Relaxed structures: P-4m2 InGaP2(001) [zincblende (100)] on P42/nmc Zn3P2(001)

4 cells of InGaP2(001) on 1 of Zn3P2(001), with [010] along [100]; the film is strained by +0.3% and +0.3% in the plane and −0.3% along its normal. The learned potential PET-MAD placed the film on the substrate, for up to three pairs of terminations. DFT then relaxed up to 6 Å on each side of the interface, with the rest of the substrate held and the rest of the film rigid, and the same atoms of each slab alone.

The interface (16 Ga, 16 In, 64 P and 48 Zn atoms), relaxed in r2SCAN+rVV10:
144
Lattice="7.9961 0 0 0 7.9961 0 0 0 60.48" pbc="T T F"
Zn 3.955 2.055 7.255
Zn 3.955 5.951 7.262
P 4.019 0.007 7.899
P 3.979 4.002 8.171
Zn 2.386 0.01 9.594
Zn 5.632 7.995 9.604
Zn 2.355 3.998 9.9
Zn 5.621 3.991 9.887
P 1.954 1.931 10.78
P 6.042 1.932 10.779
P 1.967 6.073 10.771
P 6.049 6.056 10.769
Zn 3.997 2.2 12.015
Zn -0.001 2.267 12.049
Zn 0.009 5.717 12.034
Zn 4.007 5.79 12.009
Zn 1.973 7.982 12.485
Zn 6.023 7.983 12.484
P 0 0 13.644
P 3.998 0 13.553
P 3.998 3.998 13.567
P 0 3.998 13.658
Zn 2.025 3.998 14.776
Zn 5.971 3.998 14.776
Zn 3.998 1.739 15.125
Zn 3.998 6.257 15.125
Zn 0 1.738 15.226
Zn 0 6.259 15.226
P 2.03 2.03 16.432
P 5.967 2.03 16.432
P 2.03 5.967 16.432
P 5.967 5.967 16.432
Zn 1.738 0 17.638
Zn 6.259 0 17.638
Zn 1.739 3.998 17.739
Zn 6.257 3.998 17.739
Zn 3.998 2.025 18.088
Zn 3.998 5.971 18.088
P 0 0 19.22
P 3.998 0 19.206
P 0 3.998 19.311
P 3.998 3.998 19.297
Zn 0 1.973 20.429
Zn 0 6.023 20.429
Zn 2.259 0 20.778
Zn 5.737 0 20.778
Zn 2.261 3.998 20.879
Zn 5.736 3.998 20.879
P 1.969 1.969 22.085
P 6.028 1.969 22.085
P 1.969 6.028 22.085
P 6.028 6.028 22.085
Zn 3.998 2.261 23.291
Zn 3.998 5.736 23.291
Zn 0 2.259 23.392
Zn 0 5.737 23.392
Zn 1.973 0 23.741
Zn 6.023 0 23.741
P 3.998 0 24.859
P 4.003 3.992 24.859
P 0.005 0.024 24.964
P 7.967 3.983 24.954
Zn 2.014 4.118 25.972
Zn 5.953 4.013 26.083
Zn 4.036 1.725 26.448
Zn 7.931 6.231 26.529
Zn 4.034 6.312 26.488
Zn 0.002 1.796 26.569
P 5.937 2.045 27.72
P 2.042 5.969 27.679
P 2.124 2.013 27.786
P 5.92 5.972 27.789
Zn 6.439 0.034 28.725
Zn 1.498 7.933 28.68
Zn 1.572 4.075 28.835
Zn 6.375 3.979 28.887
Zn 1.745 1.971 30.342
P 7.98 0.098 30.448
P 7.982 3.921 30.515
Zn 0.124 6.022 31.472
Ga 7.64 2.005 31.96
Ga 4.143 6.012 32.535
P 1.892 1.986 32.79
P 5.537 1.994 32.864
P 1.99 6 32.985
P 6.264 6.004 33.069
In 2.042 0.099 34.466
In 6.001 0.155 34.51
In 6.001 3.845 34.501
In 2.039 3.89 34.452
P 0.029 0.009 36.021
P 0.029 3.988 36.016
P 4.003 3.994 36.048
P 4.005 0.003 36.056
Ga 0.01 1.998 37.342
Ga 4.008 1.998 37.342
Ga 0.01 5.996 37.342
Ga 4.008 5.996 37.342
P 2.009 1.998 38.645
P 6.007 1.998 38.645
P 2.009 5.996 38.645
P 6.007 5.996 38.645
In 2.009 -0.001 40.188
In 6.007 -0.001 40.188
In 2.009 3.997 40.188
In 6.007 3.997 40.188
P 0.01 -0.001 41.732
P 4.008 -0.001 41.732
P 0.01 3.997 41.732
P 4.008 3.997 41.732
Ga 0.01 1.998 43.035
Ga 4.008 1.998 43.035
Ga 0.01 5.996 43.035
Ga 4.008 5.996 43.035
P 2.009 1.998 44.337
P 6.007 1.998 44.337
P 2.009 5.996 44.337
P 6.007 5.996 44.337
In 2.009 -0.001 45.881
In 6.007 -0.001 45.881
In 2.009 3.997 45.881
In 6.007 3.997 45.881
P 0.01 -0.001 47.425
P 4.008 -0.001 47.425
P 0.01 3.997 47.425
P 4.008 3.997 47.425
Ga 0.01 1.998 48.727
Ga 4.008 1.998 48.727
Ga 0.01 5.996 48.727
Ga 4.008 5.996 48.727
P 2.006 1.996 50.019
P 6.01 1.996 50.019
P 2.012 5.994 50.019
P 6.004 5.994 50.019
In 2.008 3.995 51.571
In 6.01 3.996 51.574
In 2.011 7.994 51.574
In 6.006 7.993 51.571
P 0.011 0.188 53.206
P 0.012 3.812 53.207
P 4.009 4.186 53.206
P 4.011 7.81 53.207
Ga 4.01 2 53.289
Ga 0.012 5.998 53.289

The strained slab of P-4m2 InGaP2(001) [zincblende (100)] alone (16 Ga, 16 In and 32 P atoms), relaxed in r2SCAN+rVV10:
64
Lattice="7.9961 0 0 0 7.9961 0 0 0 33.6" pbc="T T F"
Ga 0.003 1.994 6.511
Ga 4.001 5.991 6.513
P 2.197 1.994 6.61
P 5.804 1.994 6.609
P 1.806 5.992 6.611
P 6.196 5.992 6.612
In 2 3.992 8.249
In 5.998 3.992 8.249
In 2 7.991 8.249
In 5.998 7.992 8.249
P 0.001 3.997 9.808
P 3.999 3.988 9.808
P 0.001 7.986 9.807
P 3.999 7.995 9.808
Ga 0.002 1.993 11.111
Ga 4 1.993 11.111
Ga 0.002 5.991 11.111
Ga 4 5.991 11.111
P 2.001 1.993 12.414
P 5.999 1.993 12.414
P 2.001 5.991 12.414
P 5.999 5.991 12.414
In 2.001 3.992 13.957
In 5.999 3.992 13.957
In 2.001 7.99 13.957
In 5.999 7.99 13.957
P 0.002 3.992 15.501
P 4 3.992 15.501
P 0.002 7.99 15.501
P 4 7.99 15.501
Ga 0.002 1.993 16.804
Ga 4 1.993 16.804
Ga 0.002 5.991 16.804
Ga 4 5.991 16.804
P 2.001 1.993 18.106
P 5.999 1.993 18.106
P 2.001 5.991 18.106
P 5.999 5.991 18.106
In 2.001 3.992 19.65
In 5.999 3.992 19.65
In 2.001 7.99 19.65
In 5.999 7.99 19.65
P 0.002 3.992 21.194
P 4 3.992 21.194
P 0.002 7.99 21.194
P 4 7.99 21.194
Ga 0.002 1.993 22.496
Ga 4 1.993 22.496
Ga 0.002 5.991 22.496
Ga 4 5.991 22.496
P 1.998 1.99 23.788
P 6.002 1.991 23.788
P 2.004 5.989 23.788
P 5.996 5.989 23.788
In 2 3.989 25.34
In 6.002 3.991 25.343
In 2.003 7.989 25.343
In 5.998 7.987 25.34
P 0.003 0.182 26.975
P 0.004 3.806 26.976
P 4.001 4.18 26.975
P 4.003 7.804 26.976
Ga 4.002 1.994 27.058
Ga 0.004 5.992 27.058

The interface (16 Ga, 16 In, 64 P and 48 Zn atoms), relaxed in r2SCAN+rVV10:
144
Lattice="7.9961 0 0 0 7.9961 0 0 0 60.48" pbc="T T F"
Zn 3.955 2.055 7.192
Zn 3.955 5.951 7.199
P 4.019 0.007 7.836
P 3.979 4.002 8.108
Zn 2.386 0.01 9.531
Zn 5.632 7.995 9.541
Zn 2.355 3.998 9.837
Zn 5.621 3.991 9.823
P 1.954 1.931 10.717
P 6.042 1.932 10.716
P 1.967 6.073 10.708
P 6.049 6.056 10.706
Zn 4.007 5.79 11.946
Zn 3.997 2.2 11.952
Zn -0.001 2.267 11.986
Zn 0.009 5.717 11.971
Zn 1.973 7.982 12.422
Zn 6.023 7.983 12.421
P 3.998 0 13.49
P 3.998 3.998 13.504
P 0 0 13.581
P 0 3.998 13.595
Zn 2.025 3.998 14.713
Zn 5.971 3.998 14.713
Zn 3.998 1.739 15.062
Zn 3.998 6.257 15.062
Zn 0 1.738 15.163
Zn 0 6.259 15.163
P 2.03 2.03 16.369
P 5.967 2.03 16.369
P 2.03 5.967 16.369
P 5.967 5.967 16.369
Zn 1.738 0 17.575
Zn 6.259 0 17.575
Zn 1.739 3.998 17.676
Zn 6.257 3.998 17.676
Zn 3.998 2.025 18.025
Zn 3.998 5.971 18.025
P 3.998 0 19.143
P 0 0 19.157
P 0 3.998 19.248
P 3.998 3.998 19.234
Zn 0 1.973 20.366
Zn 0 6.023 20.366
Zn 2.259 0 20.715
Zn 5.737 0 20.715
Zn 2.261 3.998 20.816
Zn 5.736 3.998 20.816
P 1.969 1.969 22.022
P 6.028 1.969 22.022
P 1.969 6.028 22.022
P 6.028 6.028 22.022
Zn 3.998 2.261 23.229
Zn 3.998 5.736 23.229
Zn 0 2.259 23.329
Zn 0 5.737 23.329
Zn 1.973 0 23.678
Zn 6.023 0 23.678
P 3.998 0 24.796
P 3.952 4 24.798
P 7.995 0.004 24.9
P 7.955 4.001 24.879
Zn 1.98 4.038 25.966
Zn 5.927 4.032 25.962
Zn 3.99 1.725 26.403
Zn 4.006 6.292 26.421
Zn 0.018 1.807 26.466
Zn 7.992 6.214 26.476
P 2.073 2.029 27.699
P 5.947 2.089 27.658
P 5.946 5.947 27.707
P 2.063 5.998 27.68
Zn 1.482 0.013 28.642
Zn 6.384 0.052 28.575
Zn 1.667 4.037 28.781
Zn 6.432 3.998 28.849
P 7.837 7.745 30.385
P 0.135 3.713 30.482
Zn 0.872 1.601 31.305
Zn 7.154 5.656 31.267
In 6.141 0.606 32.242
In 1.843 4.596 32.288
P 5.919 2.87 33.115
P 2.073 6.87 33.116
P 2.024 2.31 33.208
P 5.981 6.319 33.187
Ga 4.081 2.38 34.527
Ga 7.926 2.544 34.481
Ga 3.926 6.387 34.517
Ga 0.063 6.549 34.479
P 4.022 0.399 35.829
P 7.99 0.539 35.806
P 3.979 4.402 35.822
P 0.007 4.537 35.801
In 2.001 0.476 37.361
In 5.999 0.476 37.361
In 2.001 4.475 37.361
In 5.999 4.475 37.361
P 2.001 2.476 38.904
P 5.999 2.476 38.904
P 2.001 6.474 38.904
P 5.999 6.474 38.904
Ga 0.002 2.476 40.207
Ga 4 2.476 40.207
Ga 0.002 6.474 40.207
Ga 4 6.474 40.207
P 0.002 0.476 41.509
P 4 0.476 41.509
P 0.002 4.475 41.509
P 4 4.475 41.509
In 2.001 0.476 43.053
In 5.999 0.476 43.053
In 2.001 4.475 43.053
In 5.999 4.475 43.053
P 2.001 2.476 44.597
P 5.999 2.476 44.597
P 2.001 6.474 44.597
P 5.999 6.474 44.597
Ga 0.002 2.476 45.899
Ga 4 2.476 45.899
Ga 0.002 6.474 45.899
Ga 4 6.474 45.899
P 0.002 0.476 47.202
P 4 0.476 47.202
P 0.002 4.475 47.202
P 4 4.475 47.202
In 2.001 0.476 48.746
In 5.999 0.476 48.746
In 2.001 4.475 48.746
In 5.999 4.475 48.746
P 2.002 2.461 50.288
P 6.001 2.489 50.285
P 2.003 6.487 50.285
P 6 6.459 50.288
Ga 0.004 2.468 51.617
Ga 4.004 2.477 51.616
Ga 0.006 6.475 51.616
Ga 4.002 6.466 51.617
P 4.373 0.477 52.998
P 7.654 0.475 53.005
P 0.375 4.475 52.998
P 3.656 4.473 53.005
In 2.018 0.473 53.331
In 6.016 4.471 53.331

The strained slab of P-4m2 InGaP2(001) [zincblende (100)] alone (16 Ga, 16 In and 32 P atoms), relaxed in r2SCAN+rVV10:
64
Lattice="7.9961 0 0 0 7.9961 0 0 0 33.6" pbc="T T F"
In 5.999 0.497 6.479
In 2.001 4.495 6.475
P 2.001 2.129 6.835
P 5.999 2.863 6.84
P 5.999 6.127 6.84
P 2.001 6.861 6.835
Ga 0.004 2.496 8.23
Ga 3.999 2.496 8.23
Ga 0.004 6.494 8.229
Ga 3.999 6.494 8.229
P 4.01 0.497 9.562
P 7.988 0.497 9.562
P 0.012 4.495 9.562
P 3.991 4.495 9.562
In 2.001 0.497 11.107
In 5.999 0.497 11.107
In 2.001 4.495 11.107
In 5.999 4.495 11.107
P 2.001 2.496 12.651
P 5.999 2.496 12.651
P 2.001 6.494 12.651
P 5.999 6.494 12.651
Ga 0.002 2.496 13.954
Ga 4 2.496 13.954
Ga 0.002 6.494 13.954
Ga 4 6.494 13.954
P 0.002 0.497 15.256
P 4 0.497 15.256
P 0.002 4.495 15.256
P 4 4.495 15.256
In 2.001 0.497 16.8
In 5.999 0.497 16.8
In 2.001 4.495 16.8
In 5.999 4.495 16.8
P 2.001 2.496 18.344
P 5.999 2.496 18.344
P 2.001 6.494 18.344
P 5.999 6.494 18.344
Ga 0.002 2.496 19.646
Ga 4 2.496 19.646
Ga 0.002 6.494 19.646
Ga 4 6.494 19.646
P 0.002 0.497 20.949
P 4 0.497 20.949
P 0.002 4.495 20.949
P 4 4.495 20.949
In 2.001 0.497 22.492
In 5.999 0.497 22.492
In 2.001 4.495 22.492
In 5.999 4.495 22.492
P 2.003 2.482 24.035
P 6.002 2.509 24.032
P 2.004 6.507 24.032
P 6.001 6.48 24.035
Ga 0.005 2.488 25.364
Ga 4.005 2.497 25.363
Ga 0.007 6.495 25.363
Ga 4.003 6.486 25.364
P 4.374 0.497 26.745
P 0.376 4.495 26.745
P 7.655 0.495 26.752
P 3.657 4.493 26.752
In 2.019 0.493 27.078
In 6.017 4.491 27.078

The interface (16 Ga, 16 In, 64 P and 48 Zn atoms), relaxed in r2SCAN+rVV10:
144
Lattice="7.9961 0 0 0 7.9961 0 0 0 60.48" pbc="T T F"
P 7.993 0.004 7.863
P 7.992 4 7.998
Zn 7.965 1.978 8.992
Zn 7.981 6.024 8.993
Zn 1.621 0.005 9.637
Zn 6.363 0.002 9.644
Zn 1.565 3.997 9.841
Zn 6.416 4 9.845
P 2.014 1.952 10.891
P 5.978 1.953 10.896
P 2.012 6.046 10.885
P 5.979 6.045 10.896
Zn 3.992 2.251 12.121
Zn 3.991 5.737 12.112
Zn 0.001 2.228 12.192
Zn 0.004 5.765 12.19
Zn 1.975 7.991 12.558
Zn 6.022 7.989 12.56
P 3.998 0 13.66
P 3.998 3.998 13.674
P 0 0 13.751
P 0 3.998 13.765
Zn 2.025 3.998 14.883
Zn 5.971 3.998 14.883
Zn 3.998 1.739 15.232
Zn 3.998 6.257 15.232
Zn 0 1.738 15.333
Zn 0 6.259 15.333
P 2.03 2.03 16.539
P 5.967 2.03 16.539
P 2.03 5.967 16.539
P 5.967 5.967 16.539
Zn 1.738 0 17.746
Zn 6.259 0 17.746
Zn 1.739 3.998 17.846
Zn 6.257 3.998 17.846
Zn 3.998 2.025 18.195
Zn 3.998 5.971 18.195
P 0 0 19.328
P 3.998 0 19.313
P 0 3.998 19.419
P 3.998 3.998 19.404
Zn 0 1.973 20.536
Zn 0 6.023 20.536
Zn 2.259 0 20.885
Zn 5.737 0 20.885
Zn 2.261 3.998 20.986
Zn 5.736 3.998 20.986
P 1.969 1.969 22.192
P 6.028 1.969 22.192
P 1.969 6.028 22.192
P 6.028 6.028 22.192
Zn 3.998 2.261 23.399
Zn 3.998 5.736 23.399
Zn 0 2.259 23.5
Zn 0 5.737 23.5
Zn 1.973 0 23.848
Zn 6.023 0 23.848
P 3.998 0 24.966
P 3.911 3.997 25.002
P 7.991 7.993 25.023
P 7.903 3.997 25.056
Zn 1.916 3.998 26.204
Zn 5.889 3.996 26.23
Zn 4.016 1.766 26.524
Zn 4.014 6.231 26.525
Zn 7.961 1.758 26.551
Zn 7.954 6.234 26.555
P 1.985 1.995 27.781
P 1.982 5.996 27.779
P 6.046 2.102 27.892
P 6.039 5.883 27.895
Zn 1.582 7.993 29.038
Zn 6.123 7.992 29.001
Zn 1.856 3.997 29.086
Zn 3.959 1.984 29.367
Zn 6.382 3.989 29.408
Zn 3.953 5.993 29.369
P 3.503 7.986 30.442
P 4.253 3.988 30.476
Ga 1.03 3.98 31.318
Ga 6.726 7.976 31.321
P 3.238 3.972 32.407
P 4.491 7.971 32.393
P 7.161 3.952 32.568
P 0.565 7.95 32.609
In 3.842 1.964 33.924
In 3.832 5.979 33.923
In 7.835 1.95 34.008
In 7.824 5.96 34.008
P 1.861 1.977 35.529
P 5.817 1.952 35.532
P 1.853 5.947 35.529
P 5.809 5.972 35.531
Ga 1.838 3.962 36.835
Ga 5.836 3.962 36.835
Ga 1.838 7.96 36.835
Ga 5.836 7.96 36.835
P 3.837 3.962 38.138
P 7.835 3.962 38.138
P 3.837 7.96 38.138
P 7.835 7.96 38.138
In 3.837 1.963 39.681
In 7.835 1.963 39.681
In 3.837 5.961 39.681
In 7.835 5.961 39.681
P 1.838 1.963 41.225
P 5.836 1.963 41.225
P 1.838 5.961 41.225
P 5.836 5.961 41.225
Ga 1.838 3.962 42.527
Ga 5.836 3.962 42.527
Ga 1.838 7.96 42.527
Ga 5.836 7.96 42.527
P 3.837 3.962 43.83
P 7.835 3.962 43.83
P 3.837 7.96 43.83
P 7.835 7.96 43.83
In 3.837 1.963 45.373
In 7.835 1.963 45.373
In 3.837 5.961 45.373
In 7.835 5.961 45.373
P 1.838 1.963 46.917
P 5.836 1.963 46.917
P 1.838 5.961 46.917
P 5.836 5.961 46.917
Ga 1.838 3.962 48.22
Ga 5.836 3.962 48.22
Ga 1.838 7.96 48.22
Ga 5.836 7.96 48.22
P 3.834 3.959 49.511
P 7.838 3.96 49.512
P 3.84 7.958 49.512
P 7.832 7.958 49.511
In 3.839 1.962 51.066
In 7.834 1.96 51.064
In 3.836 5.958 51.064
In 7.837 5.96 51.066
P 5.838 1.777 52.7
P 1.839 2.151 52.699
P 1.84 5.775 52.7
P 5.837 6.149 52.699
Ga 5.838 3.963 52.782
Ga 1.84 7.961 52.782
